Relaxed structures: Pcca BiGaO3(010) on P4/ncc Sr3SiO5(110)

2 cells of BiGaO3(010) on 1 of Sr3SiO5(110), with [001] along [1-10]; the film is strained by −0.4% and −1.2% in the plane and +0.9% along its normal. The learned potential PET-MAD placed the film on the substrate, for up to three pairs of terminations. DFT then relaxed up to 6 Å on each side of the interface, with the rest of the substrate held and the rest of the film rigid, and the same atoms of each slab alone.

The interface (32 Bi, 32 Ga, 176 O, 16 Si and 48 Sr atoms), relaxed in r2SCAN+rVV10:
304
Lattice="9.7616 0 0 0 10.7872 0 0 0 56" pbc="T T F"
Sr 5.077 8.151 7.403
O 7.12 8.698 7.794
O 7.098 2.834 7.935
Sr 7.771 0.193 8.084
Sr 7.636 5.139 8.241
Sr 4.956 2.614 8.574
O 5.276 6.203 8.809
O 4.321 9.67 9.004
O 0.051 0.911 9.11
O 0.006 4.439 9.143
O 6.069 0.807 9.784
O 3.73 4.256 9.979
Si 4.945 5.325 10.173
Si 4.733 10.724 10.192
Sr 1.747 2.79 10.331
Sr 6.831 8.172 10.319
Sr 8.052 2.581 10.379
O 8.455 6.396 10.38
Si 0.106 0.001 10.455
O 3.62 1.11 10.471
O 6.244 4.34 10.456
Si 9.751 5.402 10.45
Sr 2.94 8.051 10.474
O 1.29 9.719 10.639
O 8.436 10.006 10.645
O 1.313 6.277 10.764
O 4.702 6.388 11.389
O 5.005 9.794 11.514
O 0.271 1.13 11.642
O 9.517 4.33 11.679
Sr 4.853 2.706 12.131
Sr 9.745 8.091 12.11
Sr 2.423 0.048 12.731
O 7.274 2.366 12.734
Sr 7.34 5.355 12.707
O 2.456 3 12.753
Sr 2.447 5.46 12.838
O 7.282 7.873 12.786
O 2.506 8.277 12.839
Sr 7.285 10.704 12.821
Sr 0 2.697 13.404
Sr 4.881 8.09 13.404
O 4.632 0.995 13.94
O 5.129 4.399 13.94
O 0.248 6.388 13.94
O 9.513 9.792 13.94
O 1.274 0.995 14.965
O 8.488 4.399 14.965
O 3.607 6.388 14.965
O 6.154 9.792 14.965
Si 0 0 15.213
Si 4.881 0 15.213
Sr 3.071 2.697 15.213
Sr 6.69 2.697 15.213
Si 0 5.394 15.213
Si 4.881 5.394 15.213
Sr 1.81 8.09 15.213
Sr 7.952 8.09 15.213
O 8.488 0.995 15.462
O 1.274 4.399 15.462
O 6.154 6.388 15.462
O 3.607 9.792 15.462
O 5.129 0.995 16.487
O 4.632 4.399 16.487
O 9.513 6.388 16.487
O 0.248 9.792 16.487
Sr 0 2.697 17.023
Sr 4.881 8.09 17.023
Sr 7.321 0.075 17.654
O 2.44 2.415 17.654
O 7.321 2.979 17.654
Sr 2.44 5.318 17.654
Sr 7.321 5.469 17.654
O 2.44 7.809 17.654
O 7.321 8.372 17.654
Sr 2.44 10.712 17.654
Sr 4.881 2.697 18.285
Sr 0 8.09 18.285
O 9.513 0.995 18.821
O 0.248 4.399 18.821
O 5.129 6.388 18.821
O 4.632 9.792 18.821
O 6.154 0.995 19.846
O 3.607 4.399 19.846
O 8.488 6.388 19.846
O 1.274 9.792 19.846
Si 0 0 20.094
Si 4.881 0 20.094
Sr 1.81 2.697 20.094
Sr 7.952 2.697 20.094
Si 0 5.394 20.094
Si 4.881 5.394 20.094
Sr 3.071 8.09 20.094
Sr 6.69 8.09 20.094
O 3.607 0.995 20.343
O 6.154 4.399 20.343
O 1.274 6.388 20.343
O 8.488 9.792 20.343
O 0.248 0.995 21.368
O 9.513 4.399 21.368
O 4.632 6.388 21.368
O 5.129 9.792 21.368
Sr 4.86 2.746 21.91
Sr 9.748 8.11 21.882
Sr 7.316 10.745 22.418
Sr 2.506 0.038 22.507
O 2.452 3.02 22.543
Sr 2.374 5.475 22.497
O 7.372 7.848 22.481
O 2.375 8.305 22.509
O 7.33 2.455 22.576
Sr 7.312 5.329 22.623
Sr 0.036 2.701 23.233
Sr 4.868 8.092 23.208
O 4.681 1.054 23.621
O 0.145 6.333 23.725
O 9.372 9.912 23.742
O 5.086 4.2 23.985
O 1.43 0.895 24.58
O 6.29 9.947 24.55
O 3.471 6.201 24.699
O 6.105 6.532 24.78
Sr 7.879 8.139 24.791
Si 4.922 10.763 24.844
Sr 6.71 2.536 24.906
Sr 3.095 2.662 24.938
O 8.383 4.414 24.875
Sr 1.844 8.079 24.87
O 3.683 9.7 24.874
Si 0.068 0.092 24.999
Si 9.685 5.379 25.048
Si 4.912 5.476 25.003
O 1.151 4.299 25.288
O 8.765 1.272 25.407
O 4.909 0.926 26.171
O 0.391 9.815 26.195
O 9.673 6.451 26.29
O 4.853 4.88 26.548
Sr 2.469 5.444 27.09
Sr 2.758 10.556 27.075
Sr 9.63 2.931 27.185
O 2.177 2.109 27.317
O 2.52 7.825 27.413
Sr 9.568 8.279 27.909
Bi 5.907 6.174 28.244
Bi 6.577 1.221 28.519
O 1.321 4.161 28.88
O 6.865 4.512 28.981
O 7.048 10.099 29.011
O 1.45 9.622 29.09
O 8.467 2.061 29.214
Bi 2.795 2.489 29.228
O 3.994 5.71 29.204
O 3.909 0.485 29.273
Bi 2.835 8.011 29.426
O 8.095 7.722 29.649
O 1.03 6.689 30.098
O 5.487 7.583 30.141
O 1.223 1.319 30.427
O 5.812 2.104 30.366
Ga 6.755 8.953 30.433
Ga 1.427 4.92 30.533
Ga 6.609 3.792 30.623
Ga 9.296 2.124 30.847
Ga 1.441 10.313 30.757
Ga 4.511 0.773 30.995
Ga 4.449 6.217 31.012
Ga 9.248 7.465 31.011
O 0.597 3.596 31.505
O 0.675 8.85 31.629
O 5.703 10.273 31.572
O 5.709 5.034 31.669
O 2.896 5.201 31.759
O 7.834 3.188 31.901
O 2.931 10.517 31.933
O 8.806 0.72 32.141
O 7.76 8.585 32.076
O 3.817 2.195 32.193
O 8.75 6.089 32.234
O 3.809 7.611 32.247
Bi 7.054 1.383 33.198
Bi 2.111 1.469 33.3
Bi 6.975 6.812 33.293
Bi 2.103 6.913 33.344
Bi 4.325 4.027 33.425
Bi 9.223 4.211 33.411
Bi 4.394 9.457 33.365
Bi 9.191 9.583 33.461
O 3.604 0.629 34.536
O 7.438 4.98 34.534
O 3.604 6.022 34.536
O 7.438 10.373 34.534
O 8.457 2.291 34.556
O 2.583 3.315 34.554
O 8.457 7.685 34.556
O 2.583 8.709 34.554
O 0.641 0.11 35.218
O 5.518 2.804 35.22
O 0.641 5.503 35.218
O 5.518 8.198 35.22
Ga 4.452 1.457 35.949
Ga 1.708 4.152 35.947
Ga 6.589 4.15 35.946
Ga 4.452 6.85 35.949
Ga 1.708 9.545 35.947
Ga 6.589 9.544 35.946
Ga 9.333 1.458 35.95
Ga 9.333 6.852 35.95
O 5.521 0.106 36.679
O 0.639 2.806 36.679
O 5.521 5.5 36.679
O 0.639 8.2 36.679
O 3.576 2.293 37.341
O 7.467 3.317 37.339
O 3.576 7.686 37.341
O 7.467 8.711 37.339
O 8.486 0.632 37.364
O 2.561 4.979 37.357
O 8.486 6.025 37.364
O 2.561 10.373 37.357
Bi 1.962 1.458 38.545
Bi 6.842 1.46 38.543
Bi 4.201 4.148 38.539
Bi 9.082 4.146 38.542
Bi 1.962 6.852 38.545
Bi 6.842 6.854 38.543
Bi 4.201 9.542 38.539
Bi 9.082 9.54 38.542
O 3.604 0.629 39.726
O 8.457 2.291 39.746
O 2.583 3.315 39.743
O 7.438 4.98 39.723
O 3.604 6.022 39.726
O 8.457 7.685 39.746
O 2.583 8.709 39.743
O 7.438 10.373 39.723
O 0.641 0.11 40.408
O 5.518 2.804 40.409
O 0.641 5.503 40.408
O 5.518 8.198 40.409
Ga 4.452 1.457 41.139
Ga 9.333 1.458 41.14
Ga 1.708 4.152 41.137
Ga 6.589 4.15 41.135
Ga 4.452 6.85 41.139
Ga 9.333 6.852 41.14
Ga 1.708 9.545 41.137
Ga 6.589 9.544 41.135
O 5.521 0.106 41.869
O 0.639 2.806 41.868
O 5.521 5.5 41.869
O 0.639 8.2 41.868
O 3.576 2.293 42.53
O 7.467 3.317 42.528
O 2.561 4.979 42.547
O 3.576 7.686 42.53
O 7.467 8.711 42.528
O 2.561 10.373 42.547
O 8.486 0.632 42.554
O 8.486 6.025 42.554
Bi 6.807 1.439 43.727
Bi 1.919 1.473 43.727
Bi 9.049 4.141 43.733
Bi 4.162 4.16 43.732
Bi 6.807 6.833 43.727
Bi 1.919 6.866 43.727
Bi 9.049 9.535 43.733
Bi 4.162 9.553 43.732
O 3.525 0.639 44.937
O 3.525 6.032 44.937
O 8.398 2.278 44.951
O 2.541 3.328 44.96
O 7.42 4.975 44.953
O 8.398 7.672 44.951
O 2.541 8.721 44.96
O 7.42 10.369 44.953
O 0.724 0.299 45.509
O 5.605 2.612 45.503
O 0.724 5.692 45.509
O 5.605 8.005 45.503
Ga 4.455 1.414 46.347
Ga 6.588 3.995 46.268
Ga 1.706 4.308 46.274
Ga 4.455 6.808 46.347
Ga 6.588 9.388 46.268
Ga 1.706 9.701 46.274
Ga 9.335 1.495 46.352
Ga 9.335 6.889 46.352
O 0.325 3.161 46.906
O 5.204 5.14 46.897
O 0.325 8.555 46.906
O 5.204 10.534 46.897
O 8.789 0.639 47.845
O 3.907 2.272 47.837
O 7.283 3.438 47.842
O 2.404 4.869 47.845
O 8.789 6.033 47.845
O 3.907 7.666 47.837
O 7.283 8.832 47.842
O 2.404 10.263 47.845
Bi 9.075 4.129 48.548
Bi 4.197 4.173 48.544
Bi 9.075 9.523 48.548
Bi 4.197 9.567 48.544

The strained slab of Pcca BiGaO3(010) alone (32 Bi, 32 Ga and 96 O atoms), relaxed in r2SCAN+rVV10:
160
Lattice="9.7616 0 0 0 10.7872 0 0 0 33.6" pbc="T T F"
Bi 1.942 1.432 6.815
Bi 6.833 1.482 6.809
Bi 1.943 6.825 6.814
Bi 6.833 6.876 6.81
O 3.737 0.743 7.506
O 8.625 2.168 7.509
O 2.226 3.335 7.507
O 7.112 4.972 7.503
O 3.737 6.137 7.505
O 8.625 7.562 7.508
O 2.226 8.729 7.507
O 7.113 10.366 7.504
O 5.815 2.449 8.439
O 5.815 7.842 8.439
O 0.933 0.466 8.45
O 0.934 5.859 8.45
Ga 6.577 4.111 8.998
Ga 1.696 4.195 9.004
Ga 6.577 9.505 8.998
Ga 1.696 9.588 9.004
Ga 4.439 1.291 9.08
Ga 9.318 1.624 9.089
Ga 4.439 6.685 9.08
Ga 9.318 7.018 9.089
O 0.557 2.993 9.848
O 5.439 5.314 9.841
O 0.558 8.387 9.848
O 5.439 10.708 9.841
O 8.478 0.626 10.384
O 3.594 2.289 10.372
O 7.529 3.313 10.379
O 2.643 4.988 10.391
O 8.478 6.019 10.384
O 3.594 7.683 10.372
O 7.529 8.707 10.379
O 2.643 10.382 10.391
Bi 1.991 1.449 11.609
Bi 6.863 1.465 11.609
Bi 4.226 4.132 11.62
Bi 9.1 4.171 11.621
Bi 1.991 6.843 11.609
Bi 6.863 6.859 11.609
Bi 4.226 9.526 11.62
Bi 9.1 9.565 11.621
O 3.591 0.629 12.794
O 8.444 2.292 12.814
O 2.57 3.316 12.812
O 7.425 4.98 12.792
O 3.591 6.023 12.794
O 8.444 7.685 12.814
O 2.57 8.709 12.812
O 7.425 10.374 12.792
O 0.628 0.11 13.476
O 5.505 2.804 13.478
O 0.628 5.504 13.476
O 5.505 8.198 13.478
Ga 4.439 1.457 14.207
Ga 9.32 1.458 14.208
Ga 1.695 4.152 14.205
Ga 6.576 4.151 14.204
Ga 4.439 6.851 14.207
Ga 9.32 6.852 14.208
Ga 1.695 9.546 14.205
Ga 6.576 9.544 14.204
O 5.508 0.107 14.937
O 0.626 2.807 14.937
O 5.508 5.5 14.937
O 0.626 8.2 14.937
O 8.473 0.632 15.622
O 3.563 2.293 15.599
O 7.454 3.318 15.597
O 2.548 4.98 15.615
O 8.473 6.026 15.622
O 3.563 7.687 15.599
O 7.454 8.711 15.597
O 2.548 10.373 15.615
Bi 1.949 1.459 16.803
Bi 6.829 1.461 16.8
Bi 4.188 4.149 16.797
Bi 9.069 4.147 16.8
Bi 1.949 6.852 16.803
Bi 6.829 6.854 16.8
Bi 4.188 9.542 16.797
Bi 9.069 9.54 16.8
O 3.591 0.629 17.984
O 8.444 2.292 18.004
O 2.57 3.316 18.001
O 7.425 4.98 17.981
O 3.591 6.023 17.984
O 8.444 7.685 18.004
O 2.57 8.709 18.001
O 7.425 10.374 17.981
O 0.628 0.11 18.666
O 5.505 2.804 18.667
O 0.628 5.504 18.666
O 5.505 8.198 18.667
Ga 4.439 1.457 19.397
Ga 9.32 1.458 19.398
Ga 1.695 4.152 19.395
Ga 6.576 4.151 19.393
Ga 4.439 6.851 19.397
Ga 9.32 6.852 19.398
Ga 1.695 9.546 19.395
Ga 6.576 9.544 19.393
O 5.508 0.107 20.127
O 0.626 2.807 20.126
O 5.508 5.5 20.127
O 0.626 8.2 20.126
O 8.473 0.632 20.812
O 3.563 2.293 20.788
O 7.454 3.318 20.786
O 2.548 4.98 20.804
O 8.473 6.026 20.812
O 3.563 7.687 20.788
O 7.454 8.711 20.786
O 2.548 10.373 20.804
Bi 6.794 1.439 21.985
Bi 1.906 1.473 21.985
Bi 9.036 4.142 21.991
Bi 4.149 4.16 21.99
Bi 6.794 6.833 21.985
Bi 1.906 6.867 21.985
Bi 9.036 9.535 21.991
Bi 4.149 9.554 21.99
O 3.512 0.639 23.195
O 8.385 2.279 23.209
O 2.528 3.328 23.218
O 7.407 4.975 23.211
O 3.512 6.033 23.195
O 8.385 7.672 23.209
O 2.528 8.722 23.218
O 7.407 10.369 23.211
O 0.711 0.299 23.767
O 5.592 2.612 23.761
O 0.711 5.693 23.767
O 5.592 8.006 23.761
Ga 6.575 3.995 24.526
Ga 1.693 4.308 24.532
Ga 6.575 9.389 24.526
Ga 1.693 9.702 24.532
Ga 4.442 1.414 24.605
Ga 9.322 1.496 24.61
Ga 4.442 6.808 24.605
Ga 9.322 6.889 24.61
O 0.312 3.162 25.163
O 5.191 5.141 25.155
O 0.312 8.555 25.163
O 5.191 10.534 25.155
O 8.776 0.64 26.103
O 3.894 2.273 26.096
O 7.27 3.439 26.1
O 2.391 4.87 26.103
O 8.776 6.033 26.103
O 3.894 7.666 26.096
O 7.27 8.832 26.1
O 2.391 10.263 26.103
Bi 9.062 4.13 26.806
Bi 4.184 4.174 26.802
Bi 9.062 9.523 26.806
Bi 4.184 9.568 26.802

The interface (32 Bi, 32 Ga, 176 O, 16 Si and 48 Sr atoms), relaxed in r2SCAN+rVV10:
304
Lattice="9.7616 0 0 0 10.7872 0 0 0 56" pbc="T T F"
O 6.823 2.917 7.5
O 7.824 8.396 7.49
Sr 7.28 5.255 7.676
Sr 7.367 10.729 7.669
Sr 4.749 2.405 8
Sr 0.114 7.836 7.999
O 9.662 4.803 8.322
O 4.971 10.264 8.302
O 9.488 0.909 8.518
O 5.175 6.287 8.503
O 3.806 4.108 9.531
O 1.08 9.508 9.545
Sr 7.974 2.668 9.74
Sr 6.672 8.075 9.704
Si 4.853 0.073 9.799
Si 4.896 5.316 9.769
Si 0.02 5.46 9.792
Si 9.753 10.717 9.781
O 6.092 1.139 9.934
Sr 1.767 2.731 9.878
O 8.55 6.54 9.886
Sr 3.108 8.113 9.879
O 3.524 0.998 10.038
O 1.353 6.383 10.019
O 6.298 4.517 10.12
O 8.35 9.922 10.129
O 9.683 4.288 10.925
O 4.945 9.66 10.902
O 0.391 0.925 11.029
O 4.489 6.309 11.016
Sr 4.915 2.737 11.592
Sr 9.722 8.127 11.591
Sr 2.449 0.073 12.245
O 2.43 2.983 12.218
Sr 7.368 5.364 12.22
Sr 2.429 5.469 12.243
O 2.448 8.368 12.217
Sr 7.269 10.756 12.22
O 7.398 2.451 12.263
O 7.244 7.842 12.255
Sr 0 2.697 12.855
Sr 4.881 8.09 12.855
O 4.632 0.995 13.391
O 5.129 4.399 13.391
O 0.248 6.388 13.391
O 9.513 9.792 13.391
O 1.274 0.995 14.416
O 8.488 4.399 14.416
O 3.607 6.388 14.416
O 6.154 9.792 14.416
Si 0 0 14.665
Si 4.881 0 14.665
Sr 3.071 2.697 14.665
Sr 6.69 2.697 14.665
Si 0 5.394 14.665
Si 4.881 5.394 14.665
Sr 1.81 8.09 14.665
Sr 7.952 8.09 14.665
O 8.488 0.995 14.913
O 1.274 4.399 14.913
O 6.154 6.388 14.913
O 3.607 9.792 14.913
O 5.129 0.995 15.938
O 4.632 4.399 15.938
O 9.513 6.388 15.938
O 0.248 9.792 15.938
Sr 0 2.697 16.474
Sr 4.881 8.09 16.474
Sr 7.321 0.075 17.105
O 2.44 2.415 17.105
O 7.321 2.979 17.105
Sr 2.44 5.318 17.105
Sr 7.321 5.469 17.105
O 2.44 7.809 17.105
O 7.321 8.372 17.105
Sr 2.44 10.712 17.105
Sr 4.881 2.697 17.736
Sr 0 8.09 17.736
O 9.513 0.995 18.272
O 0.248 4.399 18.272
O 5.129 6.388 18.272
O 4.632 9.792 18.272
O 6.154 0.995 19.297
O 3.607 4.399 19.297
O 8.488 6.388 19.297
O 1.274 9.792 19.297
Si 0 0 19.545
Si 4.881 0 19.545
Sr 1.81 2.697 19.545
Sr 7.952 2.697 19.545
Si 0 5.394 19.545
Si 4.881 5.394 19.545
Sr 3.071 8.09 19.545
Sr 6.69 8.09 19.545
O 3.607 0.995 19.794
O 6.154 4.399 19.794
O 1.274 6.388 19.794
O 8.488 9.792 19.794
O 0.248 0.995 20.819
O 9.513 4.399 20.819
O 4.632 6.388 20.819
O 5.129 9.792 20.819
Sr 4.866 2.772 21.334
Sr 0 8.107 21.352
Sr 2.483 0.05 22.009
O 7.306 2.489 21.99
O 2.496 2.969 21.981
Sr 7.336 5.29 21.968
Sr 2.383 5.471 22.014
O 7.321 7.782 22.018
O 2.367 8.351 21.959
Sr 7.305 10.755 21.997
Sr 0.019 2.682 22.575
Sr 4.837 8.063 22.627
O 4.799 1.07 23.067
O 0.07 6.437 23.236
O 9.471 9.761 23.214
O 5.292 4.562 23.292
O 1.234 1.013 24.135
O 3.464 6.365 24.063
O 6.217 9.801 24.167
Si 4.925 0.025 24.315
O 8.448 4.354 24.29
Sr 7.963 8.017 24.323
O 3.684 9.74 24.321
Sr 3.152 2.636 24.449
Sr 6.591 2.688 24.376
O 1.238 4.296 24.44
Si 9.722 0.017 24.455
Si 9.738 5.354 24.454
Si 4.804 5.542 24.543
Sr 1.803 8.155 24.474
O 8.496 1.111 24.575
O 5.886 6.753 24.885
O 4.978 0.937 25.646
O 4.446 4.522 25.752
O 0.026 6.19 25.847
O 0.182 9.872 25.777
Sr 0.028 2.675 25.878
Sr 4.952 8.65 26.189
Sr 2.271 5.18 26.699
O 2.127 2.688 26.75
O 2.805 7.816 26.805
Sr 1.15 9.387 27.999
Bi 3.439 1.855 28.155
Bi 8.41 6.758 28.385
Bi 8.45 1.504 28.615
Bi 3.755 7.037 28.726
O 1.768 0.793 29.082
O 8.348 4.836 29.077
O 1.874 6.223 29.124
O 8.432 10.277 29.078
O 3.219 3.663 29.163
O 6.677 7.511 29.229
O 6.763 2.262 29.379
O 3.082 8.854 29.428
O 9.591 7.889 29.917
O 4.686 0.426 30.086
O 9.529 2.42 30.205
O 4.664 5.896 30.54
Ga 8.724 4.089 30.705
Ga 3.867 4.228 30.746
Ga 1.104 6.668 30.722
Ga 8.729 9.447 30.689
Ga 1.181 1.239 30.757
Ga 5.894 1.563 30.807
Ga 3.93 9.728 30.767
Ga 6.082 7.062 30.906
O 0.07 5.348 31.494
O 0.146 10.64 31.474
O 4.934 2.958 31.581
O 5.014 8.441 31.557
O 7.756 8.619 32.007
O 6.874 0.589 32.059
O 1.948 2.268 32.08
O 7.806 3.322 32.118
O 2.81 4.975 32.097
O 6.97 5.979 32.09
O 1.891 7.658 32.07
O 2.87 10.436 32.106
Bi 3.534 6.809 33.235
Bi 3.572 1.458 33.313
Bi 8.438 1.464 33.295
Bi 1.309 4.116 33.337
Bi 6.207 4.187 33.307
Bi 1.336 9.531 33.342
Bi 6.208 9.565 33.34
Bi 8.492 6.827 33.366
O 1.987 0.612 34.516
O 6.84 2.274 34.496
O 3.006 3.317 34.493
O 7.861 4.982 34.513
O 1.987 6.005 34.516
O 6.84 7.668 34.496
O 3.006 8.711 34.493
O 7.861 10.375 34.513
O 4.926 0.099 35.179
O 0.042 2.793 35.178
O 4.926 5.493 35.179
O 0.042 8.187 35.178
Ga 1.111 1.445 35.909
Ga 5.992 1.447 35.908
Ga 3.855 4.147 35.905
Ga 8.736 4.145 35.906
Ga 1.111 6.839 35.909
Ga 5.992 6.84 35.908
Ga 3.855 9.54 35.905
Ga 8.736 9.539 35.906
O 0.043 0.097 36.638
O 4.923 2.797 36.638
O 0.043 5.491 36.638
O 4.923 8.191 36.638
O 6.869 0.611 37.3
O 1.958 2.272 37.323
O 7.883 3.318 37.316
O 2.978 4.98 37.298
O 6.869 6.004 37.3
O 1.958 7.665 37.323
O 7.883 8.711 37.316
O 2.978 10.373 37.298
Bi 3.602 1.443 38.502
Bi 8.482 1.445 38.505
Bi 6.243 4.148 38.498
Bi 1.363 4.151 38.501
Bi 3.602 6.837 38.502
Bi 8.482 6.839 38.505
Bi 1.363 9.544 38.501
Bi 6.243 9.542 38.498
O 1.987 0.612 39.705
O 6.84 2.274 39.685
O 3.006 3.317 39.682
O 7.861 4.982 39.703
O 1.987 6.005 39.705
O 6.84 7.668 39.685
O 3.006 8.711 39.682
O 7.861 10.375 39.703
O 4.926 0.099 40.368
O 0.042 2.793 40.367
O 4.926 5.493 40.368
O 0.042 8.187 40.367
Ga 1.111 1.445 41.099
Ga 5.992 1.447 41.098
Ga 3.855 4.147 41.094
Ga 8.736 4.145 41.096
Ga 1.111 6.839 41.099
Ga 5.992 6.84 41.098
Ga 3.855 9.54 41.094
Ga 8.736 9.539 41.096
O 0.043 0.097 41.828
O 4.923 2.797 41.828
O 0.043 5.491 41.828
O 4.923 8.191 41.828
O 6.869 0.611 42.489
O 1.958 2.272 42.513
O 7.883 3.318 42.506
O 2.978 4.98 42.487
O 6.869 6.004 42.489
O 1.958 7.665 42.513
O 7.883 8.711 42.506
O 2.978 10.373 42.487
Bi 8.525 1.431 43.686
Bi 3.637 1.464 43.687
Bi 6.282 4.137 43.691
Bi 1.395 4.155 43.693
Bi 8.525 6.824 43.686
Bi 3.637 6.858 43.687
Bi 1.395 9.549 43.693
Bi 6.282 9.531 43.691
O 2.046 0.625 44.91
O 6.919 2.264 44.896
O 3.024 3.322 44.912
O 7.903 4.969 44.919
O 2.046 6.019 44.91
O 6.919 7.658 44.896
O 3.024 8.715 44.912
O 7.903 10.363 44.919
O 4.839 0.292 45.462
O 9.72 2.604 45.468
O 4.839 5.685 45.462
O 9.72 7.998 45.468
Ga 8.738 3.989 46.233
Ga 3.856 4.302 46.227
Ga 8.738 9.383 46.233
Ga 3.856 9.696 46.227
Ga 1.109 1.408 46.311
Ga 5.989 1.489 46.306
Ga 1.109 6.802 46.311
Ga 5.989 6.883 46.306
O 5.24 3.157 46.856
O 0.357 5.136 46.865
O 5.24 8.55 46.856
O 0.357 10.529 46.865
O 6.537 0.631 47.797
O 1.655 2.264 47.804
O 8.04 3.428 47.804
O 3.161 4.859 47.801
O 6.537 6.025 47.797
O 1.655 7.657 47.804
O 8.04 8.821 47.804
O 3.161 10.252 47.801
Bi 6.247 4.123 48.503
Bi 1.369 4.168 48.507
Bi 6.247 9.517 48.503
Bi 1.369 9.561 48.507
